Relaxed structures from a DFT study of Zr at the Σ13 (320)[001] symmetric tilt grain boundary in fcc Cu

They can include metastable forms and reference structures, such as a clean host or a free molecule. Learned potentials proposed many of the starting structures, and made any amorphous part.

A periodic cell (Cu149Zr), relaxed in r2SCAN with the first 24 atoms held:
150
Lattice="5.3635 6.4461 0 -5.3635 6.4461 0 0 0 25.2424" pbc="T T T"
Cu -1.787 2.502 0
Cu 1.788 2.502 0
Cu -3.575 6.273 0
Cu 0 6.273 0
Cu 3.576 6.273 0
Cu 0 8.948 0
Cu -1.787 4.928 1.133
Cu 1.788 4.928 1.133
Cu 0 11.374 1.133
Cu 0 1.008 1.271
Cu -1.787 7.453 1.271
Cu 1.788 7.454 1.271
Cu 0 3.432 1.736
Cu -1.787 9.878 1.736
Cu 1.788 9.878 1.736
Cu 0 3.432 23.506
Cu -1.787 9.878 23.506
Cu 1.788 9.878 23.506
Cu 0 1.008 23.971
Cu -1.787 7.453 23.971
Cu 1.788 7.454 23.971
Cu -1.787 4.928 24.109
Cu 1.788 4.928 24.109
Cu 0 11.374 24.109
Cu -3.576 5.951 2.439
Cu 0.001 5.952 2.444
Cu 3.575 5.951 2.444
Cu -3.576 8.447 2.707
Cu -0.001 8.448 2.705
Cu 3.576 8.448 2.707
Cu -1.785 4.423 3.426
Cu 1.788 4.421 3.428
Cu -0.002 10.868 3.427
Cu 0 0.503 3.802
Cu -1.787 6.95 3.8
Cu 1.788 6.951 3.804
Cu 0.003 2.951 4.269
Cu -1.791 9.398 4.27
Cu 1.788 9.398 4.268
Cu -3.575 5.436 4.857
Cu 0.007 5.431 4.866
Cu 3.571 5.432 4.865
Cu -3.575 7.925 5.245
Cu -0.002 7.928 5.24
Cu 3.578 7.927 5.241
Cu -1.782 3.937 5.826
Cu 1.788 3.935 5.842
Cu -0.003 10.383 5.827
Cu -1.78 6.419 6.282
Cu 1.789 6.428 6.291
Cu -0.007 12.865 6.284
Cu 0.005 2.46 6.74
Cu -1.792 8.906 6.74
Cu 1.788 8.91 6.736
Cu -3.575 4.921 7.306
Cu 0.012 4.924 7.332
Cu 3.567 4.924 7.332
Cu -3.575 7.399 7.705
Cu 0.001 7.416 7.713
Cu 3.575 7.416 7.714
Cu 1.79 3.442 8.318
Cu -1.771 3.456 8.272
Cu -0.014 9.901 8.273
Cu -1.787 5.9 8.767
Cu 1.789 5.898 8.787
Cu 0.002 12.347 8.768
Cu 1.789 8.434 9.147
Cu 0.02 1.964 9.152
Cu -1.806 8.41 9.153
Cu -3.575 4.422 9.816
Cu 0.02 4.403 9.868
Cu 3.559 4.403 9.869
Cu 0.003 6.897 10.135
Cu 3.575 6.897 10.136
Cu -3.574 6.9 10.165
Cu -1.772 2.96 10.734
Cu -0.014 9.405 10.737
Cu 1.788 2.954 10.89
Cu -1.751 5.436 11.302
Cu 1.789 5.355 11.349
Cu -0.034 11.882 11.304
Cu -0.032 1.498 11.482
Cu -1.755 7.944 11.483
Cu 1.789 7.856 11.455
Cu -0.081 3.889 12.621
Cu 0.014 6.568 12.621
Cu 3.563 6.569 12.622
Cu -3.574 6.675 12.622
Cu -1.706 10.336 12.623
Zr 1.791 10.321 12.622
Cu -0.031 1.498 13.761
Cu -1.754 7.944 13.761
Cu 1.787 7.857 13.788
Cu -1.751 5.436 13.941
Cu 1.789 5.356 13.895
Cu -0.034 11.882 13.941
Cu 1.79 2.954 14.355
Cu -1.772 2.96 14.508
Cu -0.014 9.406 14.508
Cu -3.574 6.9 15.079
Cu 0.003 6.897 15.108
Cu 3.574 6.897 15.107
Cu -3.575 4.423 15.428
Cu 0.02 4.403 15.375
Cu 3.559 4.404 15.375
Cu 0.021 1.964 16.091
Cu -1.806 8.41 16.091
Cu 1.789 8.434 16.097
Cu -1.787 5.9 16.476
Cu 1.789 5.897 16.456
Cu 0.001 12.347 16.476
Cu 1.789 3.442 16.926
Cu -1.771 3.455 16.971
Cu -0.015 9.901 16.971
Cu -3.575 7.4 17.538
Cu 0.002 7.416 17.53
Cu 3.576 7.416 17.53
Cu -3.575 4.922 17.936
Cu 0.01 4.924 17.911
Cu 3.566 4.924 17.911
Cu 0.006 2.46 18.503
Cu -1.792 8.906 18.503
Cu 1.789 8.911 18.507
Cu -1.781 6.419 18.96
Cu 1.789 6.428 18.952
Cu -0.006 12.866 18.96
Cu -1.783 3.937 19.416
Cu 1.788 3.935 19.401
Cu -0.004 10.383 19.416
Cu -3.575 7.925 19.998
Cu -0.002 7.928 20.003
Cu 3.579 7.928 20.002
Cu -3.576 5.436 20.386
Cu 0.006 5.431 20.377
Cu 3.57 5.432 20.377
Cu 0.004 2.951 20.973
Cu -1.79 9.398 20.973
Cu 1.789 9.398 20.975
Cu 0 0.503 21.441
Cu -1.787 6.951 21.441
Cu 1.788 6.952 21.439
Cu -1.785 4.423 21.815
Cu 1.788 4.422 21.814
Cu -0.002 10.869 21.815
Cu -3.575 8.447 22.536
Cu 0 8.449 22.537
Cu 3.577 8.448 22.536
Cu -3.575 5.951 22.803
Cu 0.001 5.952 22.798
Cu 3.575 5.952 22.799

A periodic cell (Cu149Zr), relaxed in r2SCAN with the first 24 atoms held:
150
Lattice="5.3635 6.4461 0 -5.3635 6.4461 0 0 0 25.2424" pbc="T T T"
Cu -1.787 2.502 0
Cu 1.788 2.502 0
Cu -3.575 6.273 0
Cu 0 6.273 0
Cu 3.576 6.273 0
Cu 0 8.948 0
Cu -1.787 4.928 1.133
Cu 1.788 4.928 1.133
Cu 0 11.374 1.133
Cu 0 1.008 1.271
Cu -1.787 7.453 1.271
Cu 1.788 7.454 1.271
Cu 0 3.432 1.736
Cu -1.787 9.878 1.736
Cu 1.788 9.878 1.736
Cu 0 3.432 23.506
Cu -1.787 9.878 23.506
Cu 1.788 9.878 23.506
Cu 0 1.008 23.971
Cu -1.787 7.453 23.971
Cu 1.788 7.454 23.971
Cu -1.787 4.928 24.109
Cu 1.788 4.928 24.109
Cu 0 11.374 24.109
Cu -3.576 5.921 2.437
Cu 0.008 5.914 2.451
Cu 3.569 5.915 2.45
Cu -3.576 8.409 2.697
Cu -0.003 8.405 2.696
Cu 3.578 8.405 2.696
Cu -1.778 4.359 3.415
Cu 1.788 4.361 3.432
Cu -0.008 10.805 3.415
Cu -0.004 0.419 3.791
Cu -1.784 6.866 3.79
Cu 1.789 6.871 3.815
Cu 1.788 9.31 4.238
Cu 0.008 2.864 4.252
Cu -1.796 9.31 4.252
Cu -3.576 5.309 4.841
Cu 0.01 5.323 4.881
Cu 3.568 5.323 4.881
Cu -3.575 7.792 5.203
Cu -0.008 7.804 5.215
Cu 3.585 7.804 5.216
Cu -1.771 3.804 5.803
Cu -0.015 10.249 5.803
Cu 1.789 3.802 5.856
Cu -1.807 6.253 6.266
Cu 1.788 6.255 6.319
Cu 0.019 12.699 6.268
Cu 0.031 2.294 6.686
Cu -1.818 8.74 6.687
Cu 1.788 8.754 6.652
Cu -3.576 4.725 7.32
Cu -0.006 4.72 7.378
Cu 3.585 4.72 7.38
Cu -0.043 7.199 7.644
Cu 3.618 7.199 7.645
Cu -3.575 7.212 7.68
Cu -1.781 3.212 8.226
Cu -0.006 9.658 8.228
Cu 1.788 3.244 8.372
Cu 1.788 5.607 8.826
Cu -1.808 5.696 8.796
Cu 0.02 12.142 8.799
Cu 1.787 8.062 8.94
Cu -0.006 1.782 9.062
Cu -1.781 8.228 9.061
Cu -0.201 4.117 10.043
Cu -1.587 10.563 10.044
Cu -0.007 6.722 10.103
Cu 3.582 6.723 10.103
Cu -3.575 6.833 10.147
Zr 1.789 10.464 10.133
Cu 1.787 2.972 10.961
Cu 1.787 5.401 11.334
Cu 1.787 7.911 11.268
Cu -0.05 1.507 11.352
Cu -1.737 7.957 11.351
Cu -1.735 5.466 11.472
Cu -0.052 11.911 11.472
Cu -1.799 2.954 12.013
Cu 0.012 9.4 12.014
Cu -3.574 6.841 12.607
Cu 0.052 6.804 12.605
Cu 3.523 6.803 12.605
Cu 0.14 4.199 12.771
Cu 3.434 4.198 12.77
Cu -3.575 4.351 12.954
Cu 1.789 8.314 13.612
Cu -0.027 1.79 13.659
Cu -1.76 8.236 13.659
Cu -1.741 5.722 13.972
Cu 1.788 5.705 13.952
Cu -0.046 12.168 13.971
Cu 1.788 3.215 14.432
Cu -1.767 3.286 14.492
Cu -0.019 9.732 14.493
Cu -3.575 7.174 15.044
Cu 0.033 7.197 15.045
Cu 3.545 7.197 15.045
Cu 0.032 4.683 15.412
Cu 3.544 4.683 15.411
Cu -3.575 4.705 15.459
Cu 0.001 2.208 16.035
Cu -1.788 8.654 16.034
Cu 1.789 8.678 16.026
Cu -1.766 6.145 16.462
Cu 1.789 6.155 16.472
Cu -0.021 12.592 16.462
Cu 1.788 3.658 16.939
Cu -1.779 3.669 16.953
Cu -0.009 10.115 16.953
Cu -3.576 7.61 17.497
Cu 0.003 7.625 17.505
Cu 3.573 7.625 17.505
Cu -3.576 5.123 17.924
Cu 0.009 5.116 17.917
Cu 3.566 5.115 17.917
Cu 0.005 2.629 18.482
Cu -1.792 9.075 18.482
Cu 1.789 9.082 18.481
Cu -0.003 0.138 18.947
Cu -1.785 6.585 18.948
Cu 1.788 6.59 18.953
Cu -1.784 4.081 19.402
Cu 1.788 4.077 19.401
Cu -0.003 10.528 19.402
Cu -3.576 8.048 19.986
Cu -0.001 8.053 19.989
Cu 3.577 8.053 19.987
Cu -3.576 5.547 20.379
Cu 0.001 5.549 20.377
Cu 3.573 5.55 20.376
Cu 0 3.043 20.963
Cu -1.788 9.489 20.963
Cu 1.788 9.491 20.962
Cu 0 0.583 21.438
Cu -1.789 7.029 21.438
Cu 1.788 7.032 21.44
Cu -1.787 4.488 21.808
Cu 1.788 4.489 21.807
Cu -0.002 10.935 21.808
Cu -3.575 8.491 22.53
Cu 0.001 8.49 22.53
Cu 3.576 8.49 22.529
Cu -3.575 5.983 22.803
Cu 0 5.984 22.802
Cu 3.576 5.986 22.803

A periodic cell (Cu150), relaxed in r2SCAN with the first 24 atoms held:
150
Lattice="5.3635 6.4461 0 -5.3635 6.4461 0 0 0 25.2424" pbc="T T T"
Cu -1.787 2.502 0
Cu 1.788 2.502 0
Cu -3.575 6.273 0
Cu 0 6.273 0
Cu 3.576 6.273 0
Cu 0 8.948 0
Cu -1.787 4.928 1.133
Cu 1.788 4.928 1.133
Cu 0 11.374 1.133
Cu 0 1.008 1.271
Cu -1.787 7.453 1.271
Cu 1.788 7.454 1.271
Cu 0 3.432 1.736
Cu -1.787 9.878 1.736
Cu 1.788 9.878 1.736
Cu 0 3.432 23.506
Cu -1.787 9.878 23.506
Cu 1.788 9.878 23.506
Cu 0 1.008 23.971
Cu -1.787 7.453 23.971
Cu 1.788 7.454 23.971
Cu -1.787 4.928 24.109
Cu 1.788 4.928 24.109
Cu 0 11.374 24.109
Cu -3.575 5.925 2.454
Cu 0.002 5.926 2.458
Cu 3.576 5.926 2.458
Cu -3.576 8.422 2.707
Cu -0.001 8.42 2.708
Cu 3.577 8.42 2.708
Cu -1.784 4.381 3.436
Cu 1.789 4.384 3.441
Cu -0.003 10.827 3.436
Cu 0.003 0.451 3.811
Cu -1.79 6.897 3.812
Cu 1.789 6.897 3.818
Cu 0.003 2.897 4.272
Cu -1.791 9.343 4.272
Cu 1.788 9.341 4.263
Cu -3.575 5.353 4.884
Cu 0.001 5.358 4.896
Cu 3.577 5.358 4.895
Cu -0.007 7.846 5.237
Cu 3.582 7.846 5.237
Cu -3.576 7.851 5.242
Cu -1.786 3.847 5.855
Cu 1.788 3.854 5.872
Cu -0.001 10.294 5.855
Cu -1.799 6.311 6.302
Cu 1.788 6.314 6.316
Cu 0.011 12.757 6.302
Cu 0.004 2.366 6.73
Cu -1.792 8.813 6.729
Cu 1.787 8.805 6.701
Cu -3.575 4.777 7.384
Cu -0.014 4.787 7.397
Cu 3.59 4.787 7.397
Cu -3.576 7.284 7.697
Cu -0.025 7.28 7.686
Cu 3.599 7.28 7.686
Cu -1.804 3.304 8.357
Cu 1.788 3.337 8.381
Cu 0.017 9.75 8.357
Cu -1.82 5.735 8.819
Cu 1.788 5.742 8.811
Cu 0.034 12.181 8.82
Cu 1.788 8.24 9.027
Cu 0.014 1.84 9.093
Cu -1.803 8.285 9.092
Cu -0.102 4.204 10.009
Cu -1.685 10.649 10.009
Cu -3.575 6.783 10.144
Cu -0.02 6.773 10.104
Cu 3.597 6.772 10.104
Cu 1.788 10.562 10.089
Cu 1.788 2.955 10.986
Cu 1.788 5.401 11.32
Cu 1.789 7.885 11.277
Cu -0.011 1.453 11.365
Cu -1.796 5.411 11.386
Cu -1.775 7.902 11.364
Cu 0.009 11.856 11.386
Cu -1.808 2.958 11.741
Cu 0.023 9.403 11.744
Cu -3.574 6.793 12.608
Cu 0.024 6.756 12.573
Cu 3.553 6.755 12.573
Cu 0.103 4.16 12.722
Cu -1.891 10.605 12.721
Cu 1.789 10.723 12.824
Cu -0.025 1.763 13.643
Cu -1.761 8.209 13.643
Cu 1.79 8.258 13.577
Cu -1.754 5.681 13.919
Cu 1.789 5.67 13.915
Cu -0.032 12.127 13.919
Cu -1.778 3.246 14.376
Cu 1.789 3.2 14.394
Cu -0.006 9.692 14.377
Cu -3.574 7.157 15.024
Cu 0.027 7.164 15.015
Cu 3.552 7.164 15.015
Cu 0.014 4.649 15.364
Cu 3.563 4.649 15.363
Cu -3.575 4.666 15.375
Cu -0.004 2.191 16.009
Cu -1.782 8.637 16.009
Cu 1.789 8.649 15.985
Cu -1.775 6.124 16.425
Cu 1.789 6.121 16.435
Cu -0.011 12.57 16.425
Cu -1.786 3.646 16.897
Cu 1.788 3.639 16.907
Cu -0.001 10.092 16.897
Cu -3.575 7.596 17.477
Cu 0.007 7.602 17.474
Cu 3.57 7.602 17.474
Cu -3.575 5.1 17.879
Cu 0.003 5.096 17.883
Cu 3.574 5.095 17.883
Cu 1.789 9.064 18.45
Cu -0.001 2.614 18.457
Cu -1.786 9.06 18.457
Cu -0.003 0.123 18.921
Cu -1.785 6.569 18.922
Cu 1.788 6.57 18.926
Cu -1.788 4.067 19.373
Cu 1.788 4.064 19.377
Cu 0.001 10.513 19.373
Cu -3.575 8.038 19.967
Cu 0.002 8.039 19.966
Cu 3.575 8.04 19.966
Cu -3.576 5.537 20.354
Cu 0 5.535 20.357
Cu 3.575 5.535 20.356
Cu -0.001 3.034 20.948
Cu -1.787 9.48 20.948
Cu 1.788 9.481 20.945
Cu -0.001 0.575 21.423
Cu -1.787 7.021 21.423
Cu 1.788 7.022 21.424
Cu -1.789 4.482 21.796
Cu 1.788 4.481 21.797
Cu 0.001 10.928 21.796
Cu -3.575 8.485 22.519
Cu 0.001 8.486 22.518
Cu 3.576 8.486 22.518
Cu -3.576 5.98 22.793
Cu 0 5.98 22.793
Cu 3.576 5.98 22.793

A periodic cell (Cu149Zr), relaxed in r2SCAN with the first 24 atoms held:
150
Lattice="5.3635 6.4461 0 -5.3635 6.4461 0 0 0 25.2424" pbc="T T T"
Cu -1.787 2.502 0
Cu 1.788 2.502 0
Cu -3.575 6.273 0
Cu 0 6.273 0
Cu 3.576 6.273 0
Cu 0 8.948 0
Cu -1.787 4.928 1.133
Cu 1.788 4.928 1.133
Cu 0 11.374 1.133
Cu 0 1.008 1.271
Cu -1.787 7.453 1.271
Cu 1.788 7.454 1.271
Cu 0 3.432 1.736
Cu -1.787 9.878 1.736
Cu 1.788 9.878 1.736
Cu 0 3.432 23.506
Cu -1.787 9.878 23.506
Cu 1.788 9.878 23.506
Cu 0 1.008 23.971
Cu -1.787 7.453 23.971
Cu 1.788 7.454 23.971
Cu -1.787 4.928 24.109
Cu 1.788 4.928 24.109
Cu 0 11.374 24.109
Cu -3.572 5.938 2.448
Cu 3.573 5.938 2.449
Cu 0.001 5.936 2.453
Cu -3.573 8.434 2.709
Cu 0 8.433 2.714
Cu 3.573 8.433 2.709
Cu -1.782 4.396 3.436
Cu 1.784 4.396 3.435
Cu 0.001 10.85 3.432
Cu 0.001 0.478 3.805
Cu -1.784 6.922 3.811
Cu 1.784 6.921 3.812
Cu 0 2.918 4.274
Cu -1.784 9.369 4.278
Cu 1.785 9.368 4.277
Cu -3.564 5.392 4.87
Cu 0.002 5.388 4.889
Cu 3.566 5.392 4.871
Cu -3.569 7.888 5.24
Cu 3.57 7.888 5.24
Cu 0 7.883 5.257
Cu 0 10.336 5.845
Cu -1.779 3.886 5.857
Cu 1.782 3.886 5.857
Cu -1.777 6.366 6.305
Cu 1.779 6.366 6.307
Cu 0 12.815 6.264
Cu 0.001 2.413 6.742
Cu -1.787 8.854 6.753
Cu 1.788 8.854 6.753
Cu -3.567 4.851 7.328
Cu 3.568 4.851 7.33
Cu 0.001 4.849 7.399
Cu -3.577 7.349 7.689
Cu 0.001 7.348 7.726
Cu 3.577 7.35 7.69
Cu 0.001 9.809 8.341
Cu -1.804 3.38 8.353
Cu 1.806 3.38 8.354
Cu 0.002 12.245 8.711
Cu -1.816 5.827 8.803
Cu 1.816 5.826 8.806
Cu 0.001 1.895 9.119
Cu -1.779 8.341 9.175
Cu 1.782 8.341 9.175
Cu -3.615 4.359 9.875
Cu 3.617 4.359 9.879
Cu -0.002 4.199 9.966
Cu -0.001 6.692 10.117
Cu -3.685 6.824 10.103
Cu 3.688 6.824 10.103
Cu -1.953 2.856 10.947
Cu 1.949 2.855 10.941
Cu -1.798 5.204 11.373
Cu 1.795 5.199 11.373
Cu -1.88 7.534 11.386
Cu 1.881 7.526 11.383
Zr 0.004 9.252 11.352
Cu 0.002 11.907 11.357
Cu -0.001 1.59 11.468
Cu -3.637 6.625 12.645
Cu 0 6.554 12.595
Cu 3.638 6.621 12.644
Cu -0.002 3.92 12.681
Cu -1.876 10.543 12.804
Cu 1.875 10.547 12.807
Cu -1.782 8.113 13.615
Cu 1.784 8.114 13.612
Cu -0.001 1.572 13.756
Cu -1.765 5.563 13.939
Cu 1.766 5.562 13.938
Cu 0 11.944 13.956
Cu -1.77 3.096 14.403
Cu 1.771 3.095 14.402
Cu 0.001 9.554 14.375
Cu 0.001 7.059 15.028
Cu -3.55 7.034 15.066
Cu 3.55 7.033 15.066
Cu -3.558 4.535 15.389
Cu 0 4.535 15.364
Cu 3.558 4.535 15.387
Cu -1.785 8.539 16.01
Cu 1.787 8.539 16.009
Cu 0 2.088 16.062
Cu -1.768 6.018 16.448
Cu 1.77 6.018 16.448
Cu 0 12.465 16.448
Cu -1.786 3.548 16.921
Cu 1.786 3.548 16.921
Cu 0 10 16.911
Cu -3.565 7.511 17.502
Cu 0.001 7.516 17.485
Cu 3.565 7.511 17.501
Cu -3.571 5.015 17.892
Cu 0 5.009 17.9
Cu 3.57 5.015 17.892
Cu 0 2.539 18.483
Cu -1.782 8.989 18.464
Cu 1.783 8.989 18.464
Cu 0 0.056 18.93
Cu -1.784 6.501 18.939
Cu 1.784 6.501 18.938
Cu -1.789 4.001 19.389
Cu 1.789 4.001 19.388
Cu 0 10.455 19.384
Cu -3.572 7.987 19.981
Cu 0.001 7.986 19.974
Cu 3.573 7.986 19.98
Cu -3.576 5.488 20.362
Cu 0 5.485 20.366
Cu 3.576 5.488 20.362
Cu 0 2.995 20.961
Cu -1.784 9.442 20.953
Cu 1.785 9.442 20.953
Cu 0 0.542 21.427
Cu -1.787 6.988 21.431
Cu 1.786 6.988 21.43
Cu -1.791 4.454 21.803
Cu 1.79 4.454 21.803
Cu 0 10.9 21.803
Cu -3.574 8.468 22.525
Cu 0 8.468 22.524
Cu 3.575 8.468 22.524
Cu -3.577 5.966 22.794
Cu 0 5.966 22.796
Cu 3.576 5.966 22.794

A periodic cell (Cu150Zr), relaxed in r2SCAN with the first 24 atoms held:
151
Lattice="5.3635 6.4461 0 -5.3635 6.4461 0 0 0 25.2424" pbc="T T T"
Cu -1.787 2.502 0
Cu 1.788 2.502 0
Cu -3.575 6.273 0
Cu 0 6.273 0
Cu 3.576 6.273 0
Cu 0 8.948 0
Cu -1.787 4.928 1.133
Cu 1.788 4.928 1.133
Cu 0 11.374 1.133
Cu 0 1.008 1.271
Cu -1.787 7.453 1.271
Cu 1.788 7.454 1.271
Cu 0 3.432 1.736
Cu -1.787 9.878 1.736
Cu 1.788 9.878 1.736
Cu 0 3.432 23.506
Cu -1.787 9.878 23.506
Cu 1.788 9.878 23.506
Cu 0 1.008 23.971
Cu -1.787 7.453 23.971
Cu 1.788 7.454 23.971
Cu -1.787 4.928 24.109
Cu 1.788 4.928 24.109
Cu 0 11.374 24.109
Cu -3.579 5.949 2.432
Cu 0.003 5.949 2.432
Cu 3.576 5.952 2.432
Cu -3.574 8.445 2.689
Cu -0.002 8.445 2.689
Cu 3.575 8.446 2.693
Cu -1.788 4.419 3.405
Cu 1.792 4.418 3.414
Cu -0.005 10.864 3.413
Cu 0 0.501 3.784
Cu -1.788 6.939 3.779
Cu 1.787 6.948 3.784
Cu 0.006 2.945 4.237
Cu -1.789 9.388 4.245
Cu 1.781 9.392 4.237
Cu -3.583 5.423 4.84
Cu 0.008 5.423 4.839
Cu 3.576 5.432 4.836
Cu -3.568 7.913 5.21
Cu -0.008 7.914 5.209
Cu 3.576 7.924 5.215
Cu -1.787 3.93 5.766
Cu 1.802 3.927 5.802
Cu -0.015 10.373 5.802
Cu -1.788 6.398 6.248
Cu 1.792 6.417 6.253
Cu -0.005 12.864 6.253
Cu 0.022 2.45 6.681
Cu -1.789 8.887 6.709
Cu 1.766 8.897 6.681
Cu -3.598 4.905 7.284
Cu 0.023 4.905 7.285
Cu 3.575 4.92 7.281
Cu -3.565 7.382 7.669
Cu -0.012 7.382 7.668
Cu 3.575 7.418 7.677
Cu -1.788 3.448 8.128
Cu 1.82 3.429 8.253
Cu -0.032 9.875 8.251
Cu -1.788 5.859 8.721
Cu 1.807 5.896 8.726
Cu -0.018 12.342 8.726
Cu 0.041 1.956 9.078
Cu -1.787 8.371 9.128
Cu 1.746 8.402 9.078
Cu 0.086 4.396 9.797
Cu 3.577 4.417 9.794
Cu 1.702 10.842 9.795
Cu -3.596 6.871 10.109
Cu 0.021 6.87 10.108
Cu 3.576 6.905 10.118
Cu -1.788 2.971 10.401
Cu 1.89 2.935 10.764
Cu -0.101 9.381 10.763
Cu -1.789 5.305 11.192
Cu 1.86 5.427 11.278
Cu -0.07 11.874 11.278
Cu -0.01 1.55 11.424
Cu 1.797 7.995 11.424
Cu -1.786 7.797 11.459
Cu 0.323 3.904 12.479
Cu 1.465 10.349 12.477
Cu -1.788 2.71 12.643
Cu -3.658 6.628 12.561
Cu 0.084 6.622 12.559
Cu 3.577 6.577 12.619
Cu -1.787 10.352 12.606
Cu -1.786 7.954 13.735
Cu -0.011 1.491 13.79
Zr -1.789 5.221 13.838
Cu 1.799 7.934 13.789
Cu 1.781 5.38 13.916
Cu 0.01 11.827 13.916
Cu 1.8 2.949 14.423
Cu -0.008 9.396 14.421
Cu -1.789 2.785 14.924
Cu 3.577 6.785 15.109
Cu -3.59 6.862 15.097
Cu 0.016 6.86 15.095
Cu 3.578 4.344 15.384
Cu 0.084 4.328 15.532
Cu 1.704 10.774 15.534
Cu -1.785 8.335 16.08
Cu 0.066 1.899 16.176
Cu 1.722 8.343 16.175
Cu -1.787 5.823 16.532
Cu 1.796 5.849 16.499
Cu -0.006 12.296 16.5
Cu 1.853 3.377 16.998
Cu -0.063 9.823 16.999
Cu -1.788 3.425 17.144
Cu 3.576 7.379 17.541
Cu -3.545 7.343 17.567
Cu -0.029 7.342 17.568
Cu 3.575 4.889 17.94
Cu -3.609 4.878 17.987
Cu 0.035 4.878 17.986
Cu -1.787 8.84 18.544
Cu 0.027 2.419 18.559
Cu 1.763 8.866 18.559
Cu -1.787 6.364 19.015
Cu 1.796 6.395 18.98
Cu -0.007 12.842 18.981
Cu 1.81 3.901 19.44
Cu -0.021 10.347 19.44
Cu -1.787 3.905 19.489
Cu -3.572 7.886 20.035
Cu -0.002 7.884 20.035
Cu 3.577 7.904 20.017
Cu -3.589 5.404 20.414
Cu 0.014 5.403 20.414
Cu 3.576 5.414 20.397
Cu 0.011 2.929 21.005
Cu -1.787 9.37 20.994
Cu 1.778 9.376 21.004
Cu -0.006 0.486 21.457
Cu -1.788 6.928 21.471
Cu 1.794 6.932 21.457
Cu -1.787 4.407 21.842
Cu 1.798 4.406 21.83
Cu -0.011 10.853 21.83
Cu 3.576 8.439 22.547
Cu -3.575 8.437 22.552
Cu 0 8.438 22.552
Cu -3.58 5.944 22.812
Cu 0.005 5.944 22.812
Cu 3.576 5.946 22.812

A periodic cell (Cu149Zr), relaxed in r2SCAN with the first 24 atoms held:
150
Lattice="5.3635 6.4461 0 -5.3635 6.4461 0 0 0 25.2424" pbc="T T T"
Cu -1.787 2.502 0
Cu 1.788 2.502 0
Cu -3.575 6.273 0
Cu 0 6.273 0
Cu 3.576 6.273 0
Cu 0 8.948 0
Cu -1.787 4.928 1.133
Cu 1.788 4.928 1.133
Cu 0 11.374 1.133
Cu 0 1.008 1.271
Cu -1.787 7.453 1.271
Cu 1.788 7.454 1.271
Cu 0 3.432 1.736
Cu -1.787 9.878 1.736
Cu 1.788 9.878 1.736
Cu 0 3.432 23.506
Cu -1.787 9.878 23.506
Cu 1.788 9.878 23.506
Cu 0 1.008 23.971
Cu -1.787 7.453 23.971
Cu 1.788 7.454 23.971
Cu -1.787 4.928 24.109
Cu 1.788 4.928 24.109
Cu 0 11.374 24.109
Cu -3.573 5.946 2.442
Cu 0.001 5.945 2.442
Cu 3.573 5.945 2.442
Cu -3.574 8.442 2.704
Cu 0.001 8.443 2.707
Cu 3.574 8.442 2.705
Cu -1.784 4.412 3.428
Cu 1.784 4.412 3.428
Cu 0.001 10.859 3.426
Cu 0 0.496 3.788
Cu -1.781 6.938 3.8
Cu 1.782 6.938 3.8
Cu 0 2.936 4.269
Cu -1.79 9.386 4.266
Cu 1.791 9.385 4.265
Cu -3.569 5.416 4.858
Cu 0.001 5.417 4.869
Cu 3.572 5.416 4.858
Cu -3.57 7.904 5.233
Cu 0 7.914 5.244
Cu 3.569 7.904 5.234
Cu -1.781 3.914 5.835
Cu 1.782 3.913 5.835
Cu 0 10.363 5.829
Cu -1.78 6.404 6.284
Cu 1.782 6.404 6.285
Cu 0 12.849 6.256
Cu 0 2.421 6.726
Cu -1.789 8.885 6.736
Cu 1.789 8.885 6.736
Cu -3.558 4.9 7.305
Cu 0.002 4.89 7.342
Cu 3.559 4.899 7.305
Cu -3.575 7.383 7.705
Cu 0 7.38 7.718
Cu 3.574 7.384 7.706
Cu -1.755 3.4 8.29
Cu 1.756 3.4 8.29
Cu 0.001 9.884 8.274
Cu 0 12.327 8.727
Cu -1.782 5.866 8.777
Cu 1.784 5.865 8.778
Cu -1.781 8.388 9.14
Cu 1.782 8.387 9.141
Cu 0 1.934 9.165
Cu -3.526 4.358 9.778
Cu 3.527 4.356 9.78
Cu 0 4.355 9.917
Cu 0 6.817 10.158
Cu -3.552 6.921 10.152
Cu 3.552 6.921 10.154
Cu 0 9.297 10.722
Cu -1.825 2.978 10.866
Cu 1.825 2.978 10.868
Cu -1.841 5.397 11.358
Cu 1.841 5.396 11.358
Zr 0.001 11.791 11.421
Cu -0.001 1.596 11.501
Cu -1.758 7.926 11.492
Cu 1.758 7.926 11.493
Cu 0 3.946 12.645
Cu 0.001 6.57 12.624
Cu -3.515 6.722 12.692
Cu 3.517 6.72 12.694
Cu -1.911 10.302 12.715
Cu 1.913 10.3 12.715
Cu 0.001 1.513 13.779
Cu -1.731 7.984 13.788
Cu 1.732 7.985 13.789
Cu -1.781 5.434 13.925
Cu 1.781 5.434 13.926
Cu 0 11.943 14.052
Cu -1.773 2.987 14.434
Cu 1.775 2.986 14.433
Cu 0.001 9.527 14.371
Cu 0.001 6.918 15.099
Cu -3.552 6.953 15.127
Cu 3.553 6.952 15.128
Cu -3.556 4.45 15.39
Cu 0 4.429 15.371
Cu 3.558 4.449 15.39
Cu 0 2 16.101
Cu -1.769 8.46 16.092
Cu 1.772 8.46 16.093
Cu -1.777 5.927 16.476
Cu 1.778 5.926 16.477
Cu 0.001 12.397 16.521
Cu -1.788 3.473 16.939
Cu 1.789 3.473 16.938
Cu 0.001 9.936 16.928
Cu -3.563 7.442 17.547
Cu 0.001 7.445 17.535
Cu 3.564 7.443 17.548
Cu -3.571 4.946 17.914
Cu 0 4.941 17.912
Cu 3.571 4.946 17.913
Cu 0 2.486 18.507
Cu -1.785 8.935 18.508
Cu 1.786 8.935 18.508
Cu 0 0.006 18.976
Cu -1.781 6.444 18.96
Cu 1.782 6.443 18.96
Cu -1.787 3.954 19.406
Cu 1.787 3.955 19.405
Cu 0.001 10.404 19.403
Cu -3.573 7.947 20.008
Cu 0.001 7.946 20.004
Cu 3.574 7.946 20.008
Cu -3.573 5.449 20.375
Cu 0 5.445 20.379
Cu 3.574 5.449 20.375
Cu 0 2.964 20.976
Cu -1.786 9.412 20.977
Cu 1.786 9.411 20.976
Cu 0 0.516 21.45
Cu -1.787 6.962 21.442
Cu 1.786 6.962 21.442
Cu -1.789 4.431 21.812
Cu 1.789 4.431 21.812
Cu 0 10.88 21.811
Cu -3.575 8.454 22.539
Cu 0 8.455 22.538
Cu 3.575 8.454 22.538
Cu -3.574 5.955 22.799
Cu 0 5.955 22.799
Cu 3.574 5.955 22.799
